Relaxed structures from a DFT study of these cases:
- Nb in place of one Ni atom 0.3 Å below the Ni/Si-terminated NiSi(111) surface; axes b < a < c
- Nb in place of one Ni atom 1.7 Å below the Ni/Si-terminated NiSi(111) surface; axes b < a < c
- Nb in place of one Ni atom 4.0 Å below the Ni/Si-terminated NiSi(111) surface; axes b < a < c

They can include metastable forms, forms that only their symmetry keeps from distorting, and reference structures, such as a clean host or a free molecule. Many lattices were held, and may come from another functional. Learned potentials proposed many of the starting structures, and made any amorphous part.

A slab (1 Nb, 35 Ni and 40 Si atoms), relaxed in rev-vdW-DF2 with the first 26 atoms held:
76
Lattice="10.154 0 0 -0.47 7.5943 0 0 0 24.3" pbc="T T F"
Si 8.977 0.833 5.5
Si 3.665 4.63 5.5
Ni 1.128 0.699 5.714
Ni 5.97 4.496 5.714
Si 5.958 2.223 5.849
Si 0.646 6.02 5.849
Si 3.379 1.497 5.925
Si 8.221 5.294 5.925
Ni 8.209 3.022 6.06
Ni 2.897 6.819 6.06
Si 0.36 2.887 6.274
Si 5.202 6.684 6.274
Ni 7.278 0.711 7.01
Ni 1.966 4.508 7.01
Ni 4.285 3.147 7.279
Ni 9.127 6.944 7.279
Si 1.049 0.97 8.015
Si 5.891 4.768 8.015
Ni 3.354 0.836 8.229
Ni 8.196 4.633 8.229
Si 5.605 1.635 8.44
Si 8.184 2.361 8.365
Si 0.293 5.432 8.44
Si 2.872 6.158 8.365
Ni 0.281 3.159 8.575
Ni 5.123 6.956 8.575
Si 2.591 3.027 8.774
Si 7.425 6.819 8.775
Ni 9.491 0.848 9.551
Ni 4.203 4.661 9.569
Ni 6.498 3.282 9.812
Ni 1.194 7.093 9.79
Si 3.263 1.14 10.518
Si 8.102 4.933 10.503
Ni 0.268 4.793 10.732
Ni 5.583 1.034 10.808
Si 0.232 2.518 10.859
Si 5.058 6.366 10.876
Si 7.806 1.765 11.039
Si 2.514 5.596 10.961
Ni 2.476 3.308 11.086
Ni 7.326 7.101 11.115
Si 4.785 3.175 11.345
Si 9.641 6.953 11.278
Ni 1.551 0.992 12.017
Ni 6.355 4.847 11.967
Ni 8.702 3.46 12.258
Ni 3.413 7.287 12.306
Si 0.175 5.077 13.035
Si 5.468 1.297 13.184
Ni 2.442 4.928 13.225
Si 10.025 1.903 13.37
Si 2.381 2.651 13.441
Si 7.247 6.467 13.438
Si 4.67 5.727 13.474
Ni 9.523 7.226 13.538
Ni 7.8 1.189 13.606
Ni 4.594 3.463 13.622
Si 6.966 3.513 13.704
Si 1.704 7.128 13.794
Ni 8.626 4.963 14.5
Ni 3.721 1.216 14.663
Ni 0.615 3.528 14.81
Ni 5.515 7.353 14.886
Ni 9.942 1.159 15.604
Si 2.159 5.124 15.603
Si 8.618 2.992 15.729
Ni 4.523 5.061 15.718
Nb 6.113 2.444 15.755
Si 6.792 5.48 15.884
Si 9.474 6.506 15.9
Si 1.847 2.001 16.043
Ni 1.436 7.325 15.998
Si 7.8 0.533 16.148
Si 3.683 7.16 16.322
Si 3.817 3.084 16.504

A slab (1 Nb, 35 Ni and 40 Si atoms), relaxed in rev-vdW-DF2 with the first 26 atoms held:
76
Lattice="10.154 0 0 -0.47 7.5943 0 0 0 24.3" pbc="T T F"
Si 8.977 0.833 5.5
Si 3.665 4.63 5.5
Ni 1.128 0.699 5.714
Ni 5.97 4.496 5.714
Si 5.958 2.223 5.849
Si 0.646 6.02 5.849
Si 3.379 1.497 5.925
Si 8.221 5.294 5.925
Ni 8.209 3.022 6.06
Ni 2.897 6.819 6.06
Si 0.36 2.887 6.274
Si 5.202 6.684 6.274
Ni 7.278 0.711 7.01
Ni 1.966 4.508 7.01
Ni 4.285 3.147 7.279
Ni 9.127 6.944 7.279
Si 1.049 0.97 8.015
Si 5.891 4.768 8.015
Ni 3.354 0.836 8.229
Ni 8.196 4.633 8.229
Si 5.605 1.635 8.44
Si 8.184 2.361 8.365
Si 0.293 5.432 8.44
Si 2.872 6.158 8.365
Ni 0.281 3.159 8.575
Ni 5.123 6.956 8.575
Si 2.583 3.024 8.778
Si 7.428 6.82 8.778
Ni 4.191 4.646 9.542
Ni 9.503 0.854 9.559
Ni 6.515 3.294 9.816
Ni 1.18 7.095 9.806
Si 3.23 1.146 10.527
Si 8.098 4.929 10.519
Ni 5.547 1.004 10.713
Ni 0.255 4.781 10.736
Si 0.217 2.515 10.903
Si 2.511 5.582 10.928
Si 5.076 6.325 10.87
Si 7.8 1.749 10.999
Ni 2.472 3.308 11.107
Ni 7.326 7.085 11.098
Si 4.795 3.19 11.309
Si 9.639 6.968 11.33
Ni 1.543 1.036 12.063
Ni 6.401 4.834 12.052
Ni 8.692 3.455 12.283
Ni 3.391 7.259 12.263
Si 5.468 1.311 13.025
Si 0.107 5.055 13.053
Ni 2.424 4.966 13.207
Ni 7.827 1.203 13.339
Si 4.686 5.734 13.436
Si 2.339 2.711 13.474
Si 7.255 6.507 13.469
Si 10.023 1.916 13.563
Ni 4.627 3.475 13.598
Ni 9.556 7.219 13.632
Si 6.913 3.308 13.738
Si 1.696 7.129 13.783
Ni 3.709 1.189 14.498
Ni 8.496 4.874 14.589
Ni 5.511 7.432 14.692
Ni 0.648 3.672 14.943
Si 8.615 2.715 15.628
Si 2.285 5.23 15.566
Ni 4.527 5.216 15.712
Nb 8.697 0.152 15.782
Ni 6.507 3.611 15.921
Si -0.089 5.908 15.89
Si 4.358 2.956 15.982
Ni 1.538 7.47 15.987
Si 2.052 2.13 16.064
Si 6.696 5.837 16.134
Si 3.872 7.37 16.363
Si 6.318 1.296 16.513

A slab (1 Nb, 35 Ni and 40 Si atoms), relaxed in rev-vdW-DF2 with the first 26 atoms held:
76
Lattice="10.154 0 0 -0.47 7.5943 0 0 0 24.3" pbc="T T F"
Si 8.977 0.833 5.5
Si 3.665 4.63 5.5
Ni 1.128 0.699 5.714
Ni 5.97 4.496 5.714
Si 5.958 2.223 5.849
Si 0.646 6.02 5.849
Si 3.379 1.497 5.925
Si 8.221 5.294 5.925
Ni 8.209 3.022 6.06
Ni 2.897 6.819 6.06
Si 0.36 2.887 6.274
Si 5.202 6.684 6.274
Ni 7.278 0.711 7.01
Ni 1.966 4.508 7.01
Ni 4.285 3.147 7.279
Ni 9.127 6.944 7.279
Si 1.049 0.97 8.015
Si 5.891 4.768 8.015
Ni 3.354 0.836 8.229
Ni 8.196 4.633 8.229
Si 5.605 1.635 8.44
Si 8.184 2.361 8.365
Si 0.293 5.432 8.44
Si 2.872 6.158 8.365
Ni 0.281 3.159 8.575
Ni 5.123 6.956 8.575
Si 2.587 3.024 8.792
Si 7.426 6.819 8.761
Ni 9.509 0.853 9.548
Ni 4.19 4.651 9.563
Ni 6.494 3.3 9.801
Ni 1.182 7.084 9.8
Si 3.244 1.121 10.533
Si 8.084 4.941 10.512
Ni 5.563 1.007 10.733
Ni 0.252 4.807 10.752
Si 7.817 1.779 10.936
Si 0.236 2.531 10.872
Si 5.044 6.332 10.901
Si 2.496 5.567 10.987
Ni 2.484 3.291 11.13
Ni 7.309 7.103 11.064
Si 4.79 3.179 11.336
Si 9.627 6.979 11.323
Ni 1.532 1.01 12.022
Ni 6.364 4.805 12.024
Ni 8.7 3.468 12.244
Ni 3.375 7.244 12.317
Si 5.465 1.302 13.023
Si 0.134 5.09 13.065
Ni 7.792 1.154 13.217
Ni 2.422 4.904 13.305
Si 7.302 6.464 13.347
Si 10.011 1.946 13.418
Si 2.462 2.592 13.504
Si 4.657 5.732 13.499
Ni 9.532 7.255 13.626
Si 7.006 3.323 13.748
Ni 4.679 3.446 13.682
Si 1.67 7.15 13.819
Ni 8.549 4.962 14.516
Ni 5.685 7.388 14.697
Ni 0.617 3.614 14.837
Nb 3.949 0.958 15.111
Ni 9.707 1.395 15.646
Si 7.371 1.454 15.605
Si 2.071 5.198 15.672
Ni 4.451 5.466 15.836
Si 1.787 2.026 15.897
Ni 6.521 3.678 15.902
Si 6.829 5.917 15.963
Si 9.077 6.77 16.007
Ni 1.093 7.335 16.026
Si 4.284 3.268 16.096
Si 8.811 3.413 16.239
Si 3.087 6.867 17.125

A slab (1 Nb, 35 Ni and 40 Si atoms), relaxed in rev-vdW-DF2 with the first 26 atoms held:
76
Lattice="10.154 0 0 -0.47 7.5943 0 0 0 24.3" pbc="T T F"
Si 8.977 0.833 5.5
Si 3.665 4.63 5.5
Ni 1.128 0.699 5.714
Ni 5.97 4.496 5.714
Si 5.958 2.223 5.849
Si 0.646 6.02 5.849
Si 3.379 1.497 5.925
Si 8.221 5.294 5.925
Ni 8.209 3.022 6.06
Ni 2.897 6.819 6.06
Si 0.36 2.887 6.274
Si 5.202 6.684 6.274
Ni 7.278 0.711 7.01
Ni 1.966 4.508 7.01
Ni 4.285 3.147 7.279
Ni 9.127 6.944 7.279
Si 1.049 0.97 8.015
Si 5.891 4.768 8.015
Ni 3.354 0.836 8.229
Ni 8.196 4.633 8.229
Si 5.605 1.635 8.44
Si 8.184 2.361 8.365
Si 0.293 5.432 8.44
Si 2.872 6.158 8.365
Ni 0.281 3.159 8.575
Ni 5.123 6.956 8.575
Si 2.585 3.02 8.787
Si 7.424 6.815 8.769
Ni 9.504 0.851 9.545
Ni 4.191 4.643 9.549
Ni 6.493 3.301 9.802
Ni 1.186 7.088 9.803
Si 3.247 1.12 10.534
Si 8.065 4.939 10.527
Ni 5.568 0.998 10.739
Ni 0.236 4.799 10.736
Si 7.818 1.779 10.928
Si 0.229 2.526 10.879
Si 5.037 6.322 10.907
Si 2.497 5.557 10.96
Ni 2.477 3.287 11.117
Ni 7.303 7.1 11.081
Si 4.789 3.172 11.309
Si 9.627 6.985 11.306
Ni 1.543 1.031 12.046
Ni 6.355 4.825 12.065
Ni 8.689 3.456 12.252
Ni 3.359 7.225 12.31
Si 5.464 1.269 13.049
Si 0.13 5.061 13.043
Ni 7.78 1.169 13.2
Ni 2.446 4.909 13.258
Si 7.281 6.476 13.398
Si 10.02 1.989 13.487
Si 2.461 2.619 13.516
Ni 4.679 3.448 13.599
Si 4.658 5.788 13.598
Ni 9.484 7.281 13.576
Si 1.58 7.043 13.729
Si 6.996 3.323 13.797
Ni 8.578 4.943 14.498
Ni 5.77 7.441 14.841
Ni 0.751 3.717 14.878
Nb 3.865 0.863 15.003
Si 7.698 1.472 15.586
Ni 9.917 1.444 15.734
Si 2.33 5.384 15.672
Ni 4.635 5.362 15.833
Ni 1.178 7.388 15.923
Si 1.937 2.131 15.971
Si 4.434 3.175 15.972
Ni 6.749 3.635 16.023
Si 6.961 5.887 16.017
Si 9.179 6.787 16.007
Si 9.056 3.503 16.291
Si 5.733 1.282 16.845

A slab (1 Nb, 35 Ni and 40 Si atoms), relaxed in rev-vdW-DF2 with the first 26 atoms held:
76
Lattice="10.154 0 0 -0.47 7.5943 0 0 0 24.3" pbc="T T F"
Si 8.977 0.833 5.5
Si 3.665 4.63 5.5
Ni 1.128 0.699 5.714
Ni 5.97 4.496 5.714
Si 5.958 2.223 5.849
Si 0.646 6.02 5.849
Si 3.379 1.497 5.925
Si 8.221 5.294 5.925
Ni 8.209 3.022 6.06
Ni 2.897 6.819 6.06
Si 0.36 2.887 6.274
Si 5.202 6.684 6.274
Ni 7.278 0.711 7.01
Ni 1.966 4.508 7.01
Ni 4.285 3.147 7.279
Ni 9.127 6.944 7.279
Si 1.049 0.97 8.015
Si 5.891 4.768 8.015
Ni 3.354 0.836 8.229
Ni 8.196 4.633 8.229
Si 5.605 1.635 8.44
Si 8.184 2.361 8.365
Si 0.293 5.432 8.44
Si 2.872 6.158 8.365
Ni 0.281 3.159 8.575
Ni 5.123 6.956 8.575
Si 2.585 3.03 8.774
Si 7.421 6.831 8.766
Ni 9.507 0.847 9.543
Ni 4.194 4.651 9.565
Ni 1.17 7.081 9.812
Ni 6.523 3.284 9.855
Si 8.028 5.005 10.435
Si 3.226 1.129 10.518
Ni 5.547 1.014 10.742
Ni 0.249 4.857 10.762
Si 0.189 2.533 10.921
Si 5.003 6.359 10.881
Si 7.831 1.763 11.003
Si 2.486 5.571 10.985
Ni 2.451 3.298 11.091
Ni 7.282 7.112 11.084
Si 4.763 3.156 11.329
Si 9.597 6.981 11.333
Ni 1.536 0.988 12.037
Ni 6.254 4.841 11.997
Ni 3.357 7.28 12.286
Nb 8.628 3.695 12.505
Si 5.392 1.272 13.079
Si 0.305 5.217 13.201
Ni 7.687 1.114 13.346
Ni 2.522 4.948 13.335
Si 2.348 2.656 13.427
Si 4.695 5.751 13.446
Si 7.275 6.391 13.415
Si 10.006 1.863 13.503
Ni 4.551 3.432 13.63
Ni 9.502 7.247 13.643
Si 1.698 7.164 13.84
Si 6.754 3.278 14.007
Ni 3.713 1.173 14.605
Ni 0.641 3.609 14.83
Ni 8.603 5.09 14.842
Ni 5.567 7.389 14.845
Si 7.564 1.315 15.727
Ni 4.56 5.133 15.656
Si 2.162 5.191 15.704
Ni 9.944 1.38 15.803
Si 2.031 2.16 16.032
Si 4.457 2.9 16.033
Si 6.785 5.886 16.039
Si 9.475 6.775 16.043
Ni 1.465 7.465 16.048
Ni 6.652 3.586 16.194
Si 8.944 3.343 16.284
Si 3.708 7.16 16.278
